Relaxed point defects in Nd2ReO5 (I4/m)

Each is one defect in a periodic cell, named by the atoms that it adds and removes. Nearby atoms may have rearranged, and its site needn't be the most stable one. Unless it was free, the lattice is the bulk crystal's, which may come from another functional.

One interstitial Re atom (Nd16O40Re9, charge -1), loosely relaxed in r2SCAN:
65
Lattice="8.8293 0 -5.9121 0 -8.8293 -5.9121 0 8.8293 -5.9121" pbc="T T T"
O 6.207 -3.578 -13.37
O 5.284 2.696 -13.367
O 7.151 -0.842 -13.279
O 4.423 -0.01 -13.303
O 8.008 1.666 -13.227
O 8.682 4.409 -13.232
Nd 7.89 -2.815 -11.956
Nd 6.029 0.888 -11.853
Nd 2.848 -0.932 -11.79
Nd 7.891 6.014 -11.691
Re 4.446 -4.424 -10.7
Re 4.559 4.349 -10.731
O 8.008 -7.164 -10.423
O 8.683 -4.421 -10.417
O 7.163 -0.855 -10.367
O 1.726 0.814 -10.363
O 7.99 1.723 -10.384
O 7.15 7.988 -10.373
O 5.283 -6.132 -10.282
O 6.1 -3.564 -10.269
O 3.566 -2.727 -10.319
O 0.85 -1.726 -10.289
O 4.453 -0.021 -10.347
O 5.4 2.665 -10.334
O 2.736 3.418 -10.349
O 6.208 5.249 -10.279
Re 0.047 -0.021 -9.961
Re 8.824 0.084 -9.991
Nd 3.498 -7.23 -8.868
Nd 7.185 -5.47 -8.869
Nd 1.671 -3.536 -8.868
Nd 5.344 -1.625 -8.869
Nd 3.582 1.558 -8.87
Nd 7.278 3.507 -8.868
Re 3.039 4.795 -8.871
Nd 5.354 7.227 -8.868
Re 0.047 -0.02 -7.775
Re 8.824 0.085 -7.744
O 6.097 -3.565 -7.47
O 2.754 -5.285 -7.425
O 0.062 -4.436 -7.401
O 3.566 -2.729 -7.415
O 0.851 -1.724 -7.447
O 7.162 -0.855 -7.371
O 4.451 -0.022 -7.391
O 1.726 0.815 -7.371
O 7.989 1.725 -7.353
O 5.401 2.667 -7.398
O 2.733 3.422 -7.389
O 3.597 6.138 -7.407
O 1.707 -7.955 -7.335
Re 4.446 -4.425 -7.034
Re 4.558 4.348 -7.006
O 0.797 7.266 -7.042
Nd 0.94 -5.994 -5.893
Nd 2.847 -0.932 -5.946
Nd 6.028 0.887 -5.884
Nd 0.939 2.834 -5.932
O 0.798 -1.564 -4.78
O 1.707 0.874 -4.486
O 3.598 -2.691 -4.423
O 4.424 -0.01 -4.432
O 2.753 3.546 -4.405
O 0.06 4.392 -4.422
Nd 0.689 -2.941 -2.955

One interstitial Re atom (Nd16O40Re9, charge +2, atomic moments summing to 0.9 μB), loosely relaxed in r2SCAN:
65
Lattice="8.8293 0 -5.9121 0 -8.8293 -5.9121 0 8.8293 -5.9121" pbc="T T T"
O 7.105 -0.82 -13.315
O 4.366 -0.012 -13.327
O 5.258 2.705 -13.344
O 7.957 1.676 -13.239
Nd 7.799 -2.908 -12.563
Nd 7.935 5.997 -11.852
Nd 2.806 -0.903 -11.811
Nd 5.946 0.917 -11.838
Re 4.515 -4.393 -10.703
Re 4.435 4.413 -10.725
O 7.948 1.632 -10.495
O 8.034 -7.07 -10.384
O 8.743 -4.105 -10.384
O 0.846 -1.668 -10.354
O 1.683 0.861 -10.41
O 6.129 5.21 -10.448
O 7.149 8.026 -10.385
O 5.37 -6.035 -10.275
O 3.628 -2.732 -10.301
O 4.356 0.011 -10.319
O 5.213 2.7 -10.309
O 6.235 -3.414 -10.211
O 6.944 -0.823 -10.203
O 2.693 3.586 -10.225
Re -0.001 0.02 -9.984
Re 8.008 -2.416 -9.873
Re 8.812 -0.046 -9.92
Nd 1.656 -3.543 -8.972
Nd 7.244 3.322 -9.026
Nd 3.433 -7.241 -8.863
Nd 3.465 1.604 -8.892
Nd 5.268 7.282 -8.939
Nd 7.195 -5.443 -8.752
Nd 5.114 -1.557 -8.731
Nd 1.811 5.261 -8.697
Re 0.009 0.036 -7.775
O 6.013 5.192 -7.782
Re 8.794 -0.009 -7.726
O 0.068 -4.582 -7.566
O 2.733 -5.301 -7.466
O 6.052 -3.592 -7.41
O 3.495 -2.749 -7.383
O 0.816 -1.692 -7.4
O 1.67 0.857 -7.373
O 5.335 2.716 -7.424
O 0.049 4.379 -7.416
O 3.605 6.067 -7.374
O 1.648 -7.945 -7.32
O 7.114 -0.839 -7.322
O 4.349 0.053 -7.322
O 7.977 1.665 -7.313
O 2.805 3.515 -7.298
O 0.854 7.189 -7.273
Re 4.386 -4.428 -7.016
Re 4.462 4.353 -7.004
Nd 0.971 -6.044 -5.943
Nd 2.796 -0.894 -5.862
Nd 6.021 0.949 -5.893
Nd 0.91 2.758 -5.883
O 1.663 0.841 -4.497
O 0.026 4.394 -4.487
O 3.615 -2.739 -4.386
O 4.399 0.047 -4.447
O 2.84 3.596 -4.44
O 1.067 -1.757 -4.16

One interstitial Re atom (Nd16O40Re9, charge +4, atomic moments summing to 1 μB), loosely relaxed in r2SCAN:
65
Lattice="8.8293 0 -5.9121 0 -8.8293 -5.9121 0 8.8293 -5.9121" pbc="T T T"
O 8.702 4.678 -13.522
O 6.125 -3.557 -13.387
O 5.285 2.72 -13.375
O 4.372 0.013 -13.318
O 7.143 -0.781 -13.2
O 8.038 1.726 -13.174
Nd 7.866 -2.821 -11.989
Nd 5.949 0.981 -11.889
Nd 2.851 -0.915 -11.8
Nd 7.865 6.007 -11.664
Re 4.484 4.423 -10.769
Re 4.466 -4.392 -10.681
O 8.039 -7.104 -10.479
O 7.143 8.048 -10.452
O 0.826 -1.675 -10.422
O 4.395 0.04 -10.386
O 1.694 0.855 -10.366
O 7.86 1.594 -10.382
O 2.756 3.57 -10.375
O 5.284 -6.11 -10.281
O 3.548 -2.733 -10.311
O 5.27 2.757 -10.313
O 6.126 5.271 -10.266
O 6.159 -3.517 -10.209
O 7.187 -1.111 -10.184
O 8.697 -4.15 -10.129
Re 0.023 0.013 -9.98
Re 8.782 0.036 -9.97
Nd 3.482 -7.229 -8.872
Nd 7.193 -5.587 -8.87
Nd 1.611 -3.536 -8.872
Re 8.068 -2.575 -8.868
Nd 5.1 -1.55 -8.871
Nd 3.498 1.632 -8.872
Nd 7.218 3.477 -8.87
Nd 1.93 5.223 -8.872
Nd 5.341 7.282 -8.87
Re 0.023 0.013 -7.76
Re 8.782 0.037 -7.77
O 7.187 -1.108 -7.556
O 0.695 7.023 -7.583
O 6.164 -3.517 -7.539
O 2.793 -5.254 -7.436
O 0.022 -4.493 -7.373
O 3.552 -2.732 -7.43
O 4.393 0.041 -7.357
O 1.694 0.855 -7.374
O 7.861 1.596 -7.357
O 5.271 2.757 -7.429
O 2.754 3.568 -7.369
O 3.617 6.094 -7.404
O 1.614 -8.018 -7.297
O 0.826 -1.675 -7.319
Re 4.467 -4.391 -7.062
Re 4.483 4.422 -6.976
Nd 0.979 -6.025 -5.904
Nd 2.851 -0.914 -5.941
Nd 5.95 0.979 -5.853
Nd 0.979 2.805 -5.926
O 1.613 0.811 -4.531
O 0.02 4.337 -4.455
O 3.619 -2.735 -4.429
O 4.373 0.012 -4.424
O 2.791 3.575 -4.393
O 0.695 -1.807 -4.243

One interstitial Re atom (Nd16O40Re9, charge +6, atomic moments summing to 0.9 μB), loosely relaxed in r2SCAN:
65
Lattice="8.8293 0 -5.9121 0 -8.8293 -5.9121 0 8.8293 -5.9121" pbc="T T T"
O 8.549 4.928 -13.71
O 8.818 -4.506 -13.353
O 6.08 -3.61 -13.388
O 5.223 2.682 -13.393
O 7.123 -0.789 -13.292
O 4.356 -0.022 -13.303
O 8.032 1.724 -13.207
Nd 7.857 -2.821 -12.108
Nd 5.941 0.927 -11.892
Nd 2.849 -0.936 -11.79
Nd 7.824 6.023 -11.654
Re 4.292 -4.487 -10.699
Re 4.459 4.358 -10.722
O 8.026 -7.081 -10.459
O 0.826 -1.672 -10.477
O 7.145 8.046 -10.532
O 7.264 -0.983 -10.381
O 4.406 -0.007 -10.355
O 1.692 0.86 -10.404
O 7.917 1.661 -10.439
O 5.398 -5.945 -10.287
O 3.701 -2.758 -10.316
O 5.276 2.704 -10.315
O 2.771 3.531 -10.32
O 6.083 5.22 -10.258
Re 0.023 0.032 -10.032
Re 8.823 0.109 -10.049
O 6.571 -3.306 -9.757
Re 8.155 -2.451 -9.097
Nd 7.208 -5.546 -8.852
Nd 1.536 -3.496 -8.87
Nd 3.497 1.569 -8.865
Nd 7.205 3.435 -8.89
Nd 1.977 5.237 -8.882
Nd 5.322 7.278 -8.893
Nd 3.458 -7.287 -8.796
Nd 5.101 -1.562 -8.799
Re 0.004 0.006 -7.809
O 7.261 -1.249 -7.709
O 2.714 -5.275 -7.53
O 3.467 -2.764 -7.446
O 0.79 -1.698 -7.38
O 1.68 0.818 -7.387
O 5.265 2.729 -7.44
O 2.734 3.563 -7.406
O 3.627 6.084 -7.389
O 1.616 -7.974 -7.313
O 5.964 -3.585 -7.296
O 4.418 0.023 -7.312
O 7.85 1.492 -7.335
Re 4.37 -4.448 -7.047
Re 4.442 4.383 -6.993
Nd 0.929 2.75 -5.959
Nd 0.938 -5.964 -5.869
Nd 2.851 -0.942 -5.941
Nd 5.935 1.018 -5.825
O 1.641 0.872 -4.574
O 2.716 3.506 -4.498
O 0 4.341 -4.524
O 0.044 -4.125 -4.39
O 3.614 -2.755 -4.413
O 0.759 -1.735 -4.368
O 4.367 0.045 -4.404
Re 0.023 0.015 -1.887
O 0.84 -1.721 -1.748

One interstitial O atom (Nd16O41Re8, charge +2), loosely relaxed in r2SCAN:
65
Lattice="8.8293 0 -5.9121 0 -8.8293 -5.9121 0 8.8293 -5.9121" pbc="T T T"
O 6.073 -3.568 -13.394
O 7.127 -0.804 -13.397
O 5.265 2.764 -13.407
O 8.807 -4.51 -13.321
O 4.339 0.044 -13.297
O 8.02 1.716 -13.229
Nd 7.88 -2.883 -11.957
Nd 5.971 0.993 -11.937
Nd 2.899 -0.933 -11.701
Nd 7.881 5.946 -11.7
O 7.159 -0.781 -10.804
Re 4.427 -4.401 -10.724
Re 4.397 4.43 -10.723
O 8.021 -7.112 -10.427
O 1.716 0.834 -10.426
O 7.994 1.541 -10.381
O 5.264 -6.067 -10.252
O 6.115 -3.554 -10.321
O 3.601 -2.729 -10.261
O 0.833 -1.702 -10.264
O 4.523 0 -10.316
O 5.263 2.745 -10.318
O 2.727 3.588 -10.278
O 8.805 4.32 -10.334
O 6.073 5.263 -10.264
O 7.126 8.026 -10.259
Re 8.783 -0.124 -10.161
Re 0.002 -0.011 -9.969
Nd 3.486 -7.193 -8.874
Nd 7.27 -5.309 -8.871
Nd 1.59 -3.56 -8.872
Nd 5.401 -1.625 -8.875
O 8.341 -1.507 -8.874
Nd 3.527 1.58 -8.872
Nd 7.184 3.47 -8.871
Nd 1.584 5.356 -8.871
Nd 5.271 7.258 -8.871
Re 0.003 -0.012 -7.776
Re 8.786 -0.126 -7.585
O 3.6 -2.729 -7.485
O 0.833 -1.703 -7.485
O 2.726 3.589 -7.467
O 1.552 -8.045 -7.355
O 2.747 -5.276 -7.423
O 6.114 -3.55 -7.422
O 4.524 -0.002 -7.428
O 7.994 1.538 -7.368
O 5.262 2.743 -7.429
O 0.026 4.475 -7.38
O 3.539 6.109 -7.427
O 1.716 0.832 -7.315
Re 4.427 -4.4 -7.021
Re 4.397 4.429 -7.021
O 7.166 -0.783 -6.937
O 0.894 7.218 -6.949
Nd 2.899 -0.936 -6.042
Nd 0.952 2.837 -5.994
Nd 0.955 -5.992 -5.838
Nd 5.973 0.993 -5.809
O 0.889 -1.606 -4.891
O 0.026 -4.354 -4.451
O 1.551 0.786 -4.468
O 3.536 -2.721 -4.402
O 4.342 0.041 -4.449
O 2.746 3.554 -4.412

One interstitial O atom (Nd16O41Re8, charge +4), loosely relaxed in r2SCAN:
65
Lattice="8.8293 0 -5.9121 0 -8.8293 -5.9121 0 8.8293 -5.9121" pbc="T T T"
Re 8.826 0.006 -15.896
Re 8.827 0.006 -13.665
O 5.238 2.751 -13.447
O 8.777 -4.399 -13.322
O 7.146 -0.851 -13.298
O 4.396 -0.039 -13.31
O 6.028 -3.55 -13.197
O 7.981 1.674 -13.204
Nd 6.009 0.893 -11.869
Nd 7.926 6.019 -11.85
Nd 7.927 -2.814 -11.797
Nd 2.808 -0.865 -11.765
O 2.784 3.476 -10.731
Re 4.369 4.403 -10.724
O 5.315 2.781 -10.52
O 6.027 5.284 -10.459
O 7.98 -7.157 -10.445
O 0.829 -1.665 -10.435
O 7.148 -0.843 -10.449
Re 4.427 -4.404 -10.349
O 4.416 0.074 -10.324
O 1.665 0.861 -10.328
O 7.956 1.67 -10.333
O 8.772 4.431 -10.327
O 7.145 7.978 -10.347
O 5.241 -6.082 -10.204
O 6.097 -3.588 -10.209
O 3.614 -2.724 -10.203
Re 8.812 -0.002 -9.982
Nd 3.423 -7.36 -8.872
Nd 7.374 -5.405 -8.871
Nd 1.473 -3.419 -8.872
Nd 5.401 -1.449 -8.872
Nd 3.498 1.638 -8.861
Nd 7.182 3.495 -8.864
O 4.158 4.331 -8.865
Nd 1.604 5.405 -8.861
Nd 5.36 7.225 -8.864
Re 8.813 -0.002 -7.756
O 2.764 -5.213 -7.561
O 6.092 -3.591 -7.524
O 3.613 -2.728 -7.533
Re 4.425 -4.404 -7.401
O 4.412 0.068 -7.411
O 1.666 0.86 -7.407
O 7.955 1.67 -7.402
O 0.059 4.413 -7.402
O 0.84 7.152 -7.382
O 1.653 -7.992 -7.304
O 0.829 -1.665 -7.301
O 7.148 -0.842 -7.289
O 5.306 2.776 -7.222
O 3.518 6.066 -7.167
O 2.775 3.48 -7.025
Re 4.368 4.405 -6.986
Nd 0.835 -6.027 -5.989
Nd 2.805 -0.866 -5.967
Nd 6.006 0.894 -5.868
Nd 0.838 2.806 -5.837
O 3.517 -2.766 -4.661
O 1.652 0.837 -4.523
O 0.065 -4.419 -4.421
O 0.84 -1.68 -4.439
O 4.397 -0.044 -4.425
O 2.762 3.616 -4.27

One interstitial O atom (Nd16O41Re8, charge -2), loosely relaxed in r2SCAN:
65
Lattice="8.8293 0 -5.9121 0 -8.8293 -5.9121 0 8.8293 -5.9121" pbc="T T T"
Re 8.82 0.002 -15.885
Re 8.82 0.002 -13.677
O 5.265 2.711 -13.395
O 8.783 -4.404 -13.321
O 7.139 -0.868 -13.305
O 4.399 -0.028 -13.311
O 6.102 -3.527 -13.208
O 7.957 1.679 -13.241
Nd 6.004 0.918 -11.866
Nd 7.905 6.005 -11.855
Nd 7.906 -2.823 -11.794
Nd 2.813 -0.883 -11.769
Re 4.378 4.418 -10.837
Re 4.415 -4.405 -10.583
O 2.693 3.49 -10.588
O 5.32 2.725 -10.48
O 7.958 -7.149 -10.407
O 0.847 -1.676 -10.409
O 7.143 -0.863 -10.412
O 6.102 5.303 -10.438
O 5.264 -6.119 -10.255
O 6.127 -3.559 -10.257
O 4.417 0.06 -10.329
O 1.663 0.871 -10.335
O 7.955 1.665 -10.339
O 8.782 4.426 -10.327
O 7.14 7.963 -10.347
O 3.567 -2.689 -10.25
Re 8.823 -0.016 -9.966
Nd 3.508 -7.241 -8.868
Nd 7.255 -5.311 -8.867
Nd 1.58 -3.507 -8.868
Nd 5.309 -1.562 -8.868
Nd 3.581 1.784 -8.868
Nd 7.082 3.572 -8.868
O 4.194 4.375 -8.87
Nd 1.753 5.248 -8.87
Nd 5.259 7.098 -8.868
Re 8.823 -0.017 -7.768
O 2.701 -5.254 -7.493
O 6.127 -3.56 -7.478
O 3.568 -2.689 -7.486
O 4.414 0.061 -7.408
O 1.661 0.87 -7.398
O 7.955 1.664 -7.396
O 0.041 4.406 -7.398
O 0.864 7.142 -7.395
O 1.668 -7.975 -7.333
O 0.846 -1.676 -7.328
O 7.143 -0.864 -7.325
O 5.32 2.725 -7.258
Re 4.413 -4.405 -7.157
O 2.692 3.49 -7.152
O 3.517 6.137 -7.21
Re 4.378 4.418 -6.904
Nd 0.874 -6.018 -5.979
Nd 2.812 -0.883 -5.966
Nd 6.004 0.918 -5.872
Nd 0.875 2.811 -5.844
O 3.516 -2.692 -4.614
O 1.668 0.855 -4.488
O 0.039 -4.422 -4.426
O 0.864 -1.685 -4.43
O 4.401 -0.029 -4.424
O 2.701 3.576 -4.333

One interstitial O atom (Nd16O41Re8, charge +1, atomic moments summing to 0.9 μB), loosely relaxed in r2SCAN:
65
Lattice="8.8293 0 -5.9121 0 -8.8293 -5.9121 0 8.8293 -5.9121" pbc="T T T"
O 6.076 -3.567 -13.385
O 7.133 -0.811 -13.398
O 5.261 2.764 -13.4
O 8.811 -4.492 -13.321
O 4.353 0.04 -13.297
O 8.016 1.712 -13.236
Nd 7.887 -2.871 -11.93
Nd 5.983 0.986 -11.919
Nd 2.886 -0.928 -11.717
Nd 7.888 5.958 -11.727
O 7.141 -0.789 -10.786
Re 4.423 -4.396 -10.721
Re 4.393 4.431 -10.724
O 8.016 -7.117 -10.42
O 1.714 0.841 -10.422
O 7.999 1.559 -10.366
O 5.26 -6.067 -10.257
O 6.119 -3.557 -10.324
O 3.603 -2.725 -10.266
O 0.843 -1.697 -10.273
O 4.515 0.004 -10.316
O 5.265 2.744 -10.319
O 2.726 3.59 -10.287
O 8.809 4.337 -10.336
O 6.076 5.264 -10.272
O 7.132 8.019 -10.259
Re 8.784 -0.131 -10.117
Re 0.003 -0.01 -9.966
Nd 3.468 -7.206 -8.873
Nd 7.262 -5.311 -8.871
Nd 1.595 -3.554 -8.873
Nd 5.469 -1.597 -8.873
O 8.279 -1.586 -8.873
Nd 3.527 1.582 -8.873
Nd 7.195 3.463 -8.871
Nd 1.546 5.415 -8.873
Nd 5.276 7.249 -8.872
Re 0.005 -0.011 -7.779
Re 8.785 -0.131 -7.628
O 3.602 -2.725 -7.478
O 0.843 -1.698 -7.474
O 2.725 3.59 -7.457
O 1.565 -8.034 -7.375
O 2.738 -5.274 -7.423
O 6.119 -3.556 -7.42
O 4.514 0.003 -7.429
O 7.999 1.56 -7.379
O 5.264 2.743 -7.428
O 0.021 4.458 -7.381
O 3.544 6.116 -7.43
O 1.715 0.84 -7.321
Re 4.423 -4.396 -7.023
O 7.144 -0.788 -6.956
Re 4.392 4.43 -7.021
O 0.91 7.193 -6.99
Nd 2.887 -0.929 -6.026
Nd 0.943 2.823 -5.974
Nd 0.945 -6.005 -5.858
Nd 5.983 0.987 -5.827
O 0.908 -1.636 -4.846
O 0.019 -4.371 -4.45
O 1.565 0.794 -4.455
O 3.543 -2.714 -4.401
O 4.356 0.038 -4.447
O 2.738 3.555 -4.41

One interstitial O atom (Nd16O41Re8, charge +3, atomic moments summing to 0.9 μB), loosely relaxed in r2SCAN:
65
Lattice="8.8293 0 -5.9121 0 -8.8293 -5.9121 0 8.8293 -5.9121" pbc="T T T"
Re 8.821 0.005 -15.886
Re 8.823 0.005 -13.674
O 5.229 2.745 -13.438
O 8.79 -4.406 -13.319
O 7.14 -0.859 -13.299
O 4.397 -0.032 -13.311
O 6.049 -3.547 -13.205
O 7.973 1.679 -13.213
Nd 6.02 0.894 -11.864
Nd 7.944 6.037 -11.854
Nd 7.93 -2.81 -11.793
Nd 2.801 -0.863 -11.77
O 2.797 3.481 -10.71
Re 4.382 4.408 -10.687
O 5.331 2.77 -10.504
O 6.021 5.297 -10.516
O 7.97 -7.149 -10.442
Re 4.419 -4.405 -10.413
O 0.838 -1.672 -10.436
O 7.141 -0.849 -10.439
O 4.415 0.069 -10.326
O 1.667 0.869 -10.332
O 7.964 1.671 -10.336
O 8.759 4.435 -10.328
O 7.14 7.969 -10.344
O 5.23 -6.085 -10.212
O 6.1 -3.596 -10.2
O 3.608 -2.725 -10.21
Re 8.815 -0.004 -9.978
Nd 3.434 -7.348 -8.884
Nd 7.355 -5.405 -8.881
Nd 1.477 -3.415 -8.883
Nd 5.382 -1.464 -8.88
O 4.232 4.357 -8.857
Nd 3.496 1.645 -8.844
Nd 7.178 3.482 -8.85
Nd 1.617 5.388 -8.842
Nd 5.341 7.216 -8.845
Re 8.815 -0.002 -7.76
O 2.776 -5.204 -7.555
O 6.058 -3.605 -7.515
O 3.604 -2.727 -7.523
Re 4.414 -4.407 -7.368
O 4.409 0.057 -7.407
O 1.669 0.864 -7.399
O 7.953 1.674 -7.401
O 0.034 4.418 -7.4
O 0.851 7.152 -7.385
O 1.662 -7.978 -7.311
O 0.835 -1.672 -7.304
O 7.142 -0.853 -7.301
O 5.3 2.766 -7.22
O 3.527 6.078 -7.19
O 2.748 3.507 -7.128
Re 4.382 4.41 -6.936
Nd 0.833 -6.043 -5.978
Nd 2.79 -0.872 -5.959
Nd 6.011 0.889 -5.869
Nd 0.852 2.805 -5.848
O 3.501 -2.757 -4.626
O 1.663 0.844 -4.518
O 0.072 -4.428 -4.419
O 0.843 -1.681 -4.433
O 4.397 -0.045 -4.424
O 2.743 3.616 -4.281

One interstitial O atom (Nd16O41Re8, charge -1, atomic moments summing to 0.9 μB), loosely relaxed in r2SCAN:
65
Lattice="8.8293 0 -5.9121 0 -8.8293 -5.9121 0 8.8293 -5.9121" pbc="T T T"
Re 8.82 0.003 -15.885
Re 8.821 0.003 -13.676
O 5.26 2.727 -13.411
O 8.778 -4.405 -13.32
O 7.141 -0.864 -13.305
O 4.399 -0.03 -13.313
O 6.099 -3.533 -13.2
O 7.96 1.681 -13.238
Nd 6.008 0.91 -11.866
Nd 7.911 6.009 -11.858
Nd 7.912 -2.819 -11.792
Nd 2.809 -0.881 -11.772
Re 4.38 4.418 -10.823
O 2.695 3.503 -10.585
Re 4.416 -4.406 -10.536
O 5.312 2.736 -10.494
O 7.96 -7.149 -10.41
O 0.846 -1.677 -10.413
O 7.14 -0.86 -10.419
O 6.099 5.296 -10.448
O 4.415 0.06 -10.329
O 1.663 0.868 -10.336
O 7.953 1.666 -10.339
O 8.776 4.425 -10.329
O 7.142 7.966 -10.347
O 5.259 -6.103 -10.238
O 6.126 -3.572 -10.244
O 3.572 -2.707 -10.235
Re 8.821 -0.014 -9.968
Nd 3.48 -7.262 -8.868
Nd 7.287 -5.322 -8.867
Nd 1.546 -3.497 -8.868
Nd 5.334 -1.543 -8.868
Nd 3.56 1.767 -8.869
Nd 7.095 3.563 -8.868
O 4.218 4.371 -8.869
Nd 1.736 5.262 -8.87
Nd 5.274 7.11 -8.868
Re 8.822 -0.014 -7.768
O 2.703 -5.242 -7.503
O 6.125 -3.573 -7.49
O 3.572 -2.707 -7.5
O 4.413 0.061 -7.408
O 1.663 0.868 -7.398
O 7.953 1.666 -7.396
O 0.045 4.409 -7.399
O 0.862 7.144 -7.394
O 1.669 -7.977 -7.327
O 0.846 -1.676 -7.324
O 7.14 -0.86 -7.319
Re 4.415 -4.407 -7.201
O 5.312 2.735 -7.244
O 2.694 3.502 -7.155
O 3.519 6.125 -7.208
Re 4.38 4.418 -6.915
Nd 0.872 -6.02 -5.978
Nd 2.808 -0.882 -5.963
Nd 6.008 0.91 -5.873
Nd 0.872 2.81 -5.846
O 3.519 -2.705 -4.617
O 1.668 0.853 -4.496
O 0.044 -4.42 -4.425
O 0.862 -1.685 -4.431
O 4.401 -0.03 -4.423
O 2.702 3.588 -4.322

Nd in place of one Re atom (Nd17O40Re7, charge -2, atomic moments summing to 1.9 μB), loosely relaxed in r2SCAN:
64
Lattice="8.8293 0 -5.9121 0 -8.8293 -5.9121 0 8.8293 -5.9121" pbc="T T T"
Nd 8.826 0 -15.774
O 6.091 -3.561 -13.357
O 5.271 2.738 -13.356
O 8.814 -4.407 -13.336
O 4.421 0.018 -13.337
O 7.961 1.71 -13.25
O 7.12 -0.869 -13.245
Nd 7.912 -2.854 -11.811
Nd 2.793 -0.902 -11.829
Nd 5.977 0.916 -11.812
Nd 7.927 6.035 -11.83
Re 4.415 -4.414 -10.736
Re 4.415 4.414 -10.731
O 7.858 -6.933 -10.57
O 0.97 -1.894 -10.568
O 1.893 0.97 -10.565
O 6.932 7.859 -10.57
O 7.132 -0.894 -10.387
O 4.458 -0.04 -10.352
O 7.937 1.699 -10.388
O 5.202 -6.1 -10.3
O 6.126 -3.605 -10.325
O 3.626 -2.728 -10.3
O 5.223 2.703 -10.324
O 2.727 3.627 -10.303
O 8.788 4.374 -10.349
O 6.102 5.202 -10.3
Nd 3.478 -7.222 -8.875
Nd 7.244 -5.347 -8.923
Nd 1.586 -3.482 -8.925
Nd 5.352 -1.606 -8.875
Nd 3.483 1.585 -8.924
Nd 7.223 3.478 -8.873
Nd 1.606 5.352 -8.874
Nd 5.347 7.244 -8.924
O 2.739 -5.267 -7.452
O 6.091 -3.56 -7.452
O 5.266 2.739 -7.453
O 3.563 6.092 -7.45
O 1.672 -7.974 -7.436
O 3.56 -2.737 -7.446
O 7.158 -0.854 -7.439
O 4.407 -0.017 -7.425
O 7.974 1.672 -7.438
O 2.738 3.561 -7.448
O 0.018 4.407 -7.423
O 0.855 7.158 -7.438
O 0.871 -1.711 -7.332
O 1.715 0.871 -7.323
Re 0.004 0 -7.137
Re 4.415 -4.415 -7.034
Re 4.414 4.416 -7.03
Nd 0.901 -6.034 -5.917
Nd 2.857 -0.918 -5.897
Nd 6.035 0.905 -5.919
Nd 0.919 2.856 -5.897
O 0.895 -1.698 -4.474
O 1.699 0.895 -4.47
O 0.039 -4.372 -4.436
O 3.607 -2.703 -4.409
O 4.373 0.041 -4.438
O 2.703 3.607 -4.413
Re 0.001 0 -4.145
Re 0 0 -1.926

Nd in place of one Re atom (Nd17O40Re7, charge -1, atomic moments summing to 1 μB), relaxed in r2SCAN:
64
Lattice="8.8293 0 -5.9121 0 -8.8293 -5.9121 0 8.8293 -5.9121" pbc="T T T"
Nd 8.827 -0.001 -15.773
O 6.091 -3.566 -13.367
O 8.012 1.597 -13.383
O 4.423 0.01 -13.33
O 5.303 2.742 -13.334
O 7.117 -0.872 -13.179
Nd 7.85 -2.879 -11.786
Nd 2.783 -0.916 -11.835
Nd 5.92 0.901 -11.772
Nd 7.914 6.022 -11.831
Re 4.415 -4.414 -10.734
Re 4.416 4.414 -10.725
O 7.864 -6.93 -10.576
O 0.965 -1.9 -10.577
O 1.886 0.971 -10.564
O 6.94 7.858 -10.568
O 7.949 1.693 -10.458
O 7.122 -0.888 -10.371
O 5.2 -6.096 -10.296
O 6.127 -3.604 -10.315
O 3.629 -2.732 -10.297
O 4.437 -0.044 -10.341
O 5.22 2.704 -10.304
O 2.725 3.63 -10.297
O 8.794 4.366 -10.345
O 6.105 5.2 -10.295
Nd 7.23 -5.328 -8.954
Nd 1.601 -3.5 -8.956
Nd 3.49 -7.225 -8.855
Nd 5.34 -1.604 -8.854
Nd 3.474 1.594 -8.918
Nd 7.229 3.481 -8.873
Nd 1.601 5.35 -8.876
Nd 5.356 7.236 -8.918
O 2.753 -5.283 -7.453
O 6.077 -3.546 -7.454
O 0.822 -1.595 -7.469
O 5.264 2.74 -7.45
O 2.738 3.567 -7.456
O 1.669 -7.987 -7.434
O 0.001 -4.357 -7.417
O 3.529 -2.742 -7.423
O 7.16 -0.84 -7.436
O 4.405 -0.009 -7.418
O 7.986 1.684 -7.442
O 0.002 4.358 -7.418
O 3.565 6.09 -7.448
O 0.843 7.147 -7.443
O 1.718 0.875 -7.259
Re 0.003 0.001 -7.134
Re 4.415 -4.415 -7.02
Re 4.414 4.415 -7.029
Nd 0.914 -6.022 -5.918
Nd 2.912 -0.903 -5.858
Nd 6.045 0.918 -5.925
Nd 0.981 2.882 -5.873
O 0.882 -1.692 -4.546
O 1.707 0.888 -4.455
O 0.034 -4.364 -4.433
O 3.61 -2.704 -4.39
O 4.394 0.046 -4.428
O 2.703 3.606 -4.402
Re 0.001 0.001 -4.16
Re 0 0 -1.931
